Relaxed surfaces of Mn4FeGa (C2/m)

Miller indices refer to the conventional cell with roughly a = 8.6 Å, b = 3.0 Å, c = 5.5 Å, beta = 108.7°. A slab's termination, or an adsorbate's site, needn't be the most stable one. Unless it was free, the lattice is the bulk crystal's, which may come from another functional.

A (11-2) slab (12 Fe, 12 Ga and 48 Mn atoms), relaxed in PBEsol:
72
Lattice="8.2174 0 0 -4.1137 8.1382 0 0 0 24.4759" pbc="T T F"
Ga 5.96 4.06 6.803
Ga -0.206 8.129 6.803
Mn 1.825 1.394 7.212
Mn 5.959 1.421 7.217
Mn -0.195 2.656 7.242
Mn 3.862 2.651 7.187
Mn -0.207 5.49 7.217
Mn 3.877 5.463 7.212
Mn -2.303 6.72 7.187
Mn 1.857 6.725 7.242
Fe 8.005 0 7.299
Fe 1.839 4.069 7.299
Fe 5.823 0.011 9.222
Mn -0.365 1.422 9.178
Mn 3.812 1.39 9.155
Mn 1.68 2.634 9.195
Mn 5.882 2.677 9.161
Fe -0.342 4.08 9.222
Mn -2.353 5.459 9.155
Mn 1.687 5.491 9.178
Mn -0.283 6.746 9.161
Mn 3.732 6.703 9.195
Ga 3.774 4.054 9.261
Ga -2.392 8.123 9.261
Mn 5.487 1.441 11.149
Mn -0.678 5.51 11.149
Fe 3.433 0.009 11.217
Mn -0.681 2.655 11.201
Fe 5.485 4.078 11.217
Mn 1.371 6.724 11.201
Mn 1.393 1.415 11.294
Mn 3.483 2.619 11.266
Ga 1.392 4.052 11.258
Mn 3.445 5.484 11.294
Mn -2.682 6.688 11.266
Ga 3.444 8.122 11.258
Ga 5.094 0.009 13.217
Mn 3.002 1.443 13.21
Mn 5.093 2.647 13.182
Ga -1.072 4.078 13.217
Mn 5.054 5.512 13.21
Mn -1.073 6.716 13.182
Mn 7.167 1.407 13.275
Mn 0.998 2.621 13.327
Fe 3.052 4.053 13.259
Mn 1.001 5.476 13.275
Mn 3.05 6.69 13.327
Fe -3.113 8.122 13.259
Ga 2.711 0.007 15.215
Ga 4.763 4.076 15.215
Mn 0.603 1.385 15.315
Mn 4.805 1.428 15.281
Mn 6.85 2.64 15.298
Mn 2.673 2.672 15.321
Fe 0.662 4.051 15.254
Mn -1.36 5.497 15.281
Mn 2.655 5.454 15.315
Mn 0.685 6.709 15.298
Mn 4.725 6.741 15.321
Fe 2.714 8.12 15.254
Mn 6.681 1.406 17.234
Fe -1.519 4.062 17.177
Mn 0.515 5.475 17.234
Fe 0.532 8.131 17.177
Mn 2.623 1.41 17.289
Mn 0.526 2.64 17.259
Mn 4.66 2.668 17.264
Mn 4.675 5.48 17.289
Mn -1.505 6.737 17.264
Mn 2.578 6.71 17.259
Ga 0.525 0.001 17.673
Ga 2.577 4.071 17.673
